Relaxed point defects in NbSb2 (C2/m)

Each is one defect in a periodic cell, named by the atoms that it adds and removes. Nearby atoms may have rearranged, and its site needn't be the most stable one. Unless it was free, the lattice is the bulk crystal's, which may come from another functional.

One interstitial O atom (Nb6OSb12), relaxed in r2SCAN with the lattice free:
19
Lattice="-4.2177 0 7.4239 -0.9523 -5.5007 -7.4205 0.9523 -5.5008 7.4204" pbc="T T T"
Sb -1.679 -5.51 -3.432
Nb -0.769 -7.344 -1.42
Nb -0.769 -3.677 -1.42
Sb -1.507 -5.51 0.754
Sb -1.392 -9.115 0.861
Sb -1.392 -1.905 0.861
Nb -4.411 -5.51 1.445
Sb -3.481 -7.354 3.445
Sb -3.481 -3.667 3.445
Sb -0.705 -7.374 4.009
Sb -0.705 -3.647 4.009
Sb -2.801 -5.51 6.142
Nb 0.153 -5.51 6.07
Sb -2.79 -9.134 6.682
Sb -2.79 -1.887 6.682
O -2.689 -5.51 8.161
Nb -3.423 -7.283 8.939
Nb -3.423 -3.738 8.939
Sb -2.566 -5.51 11.069
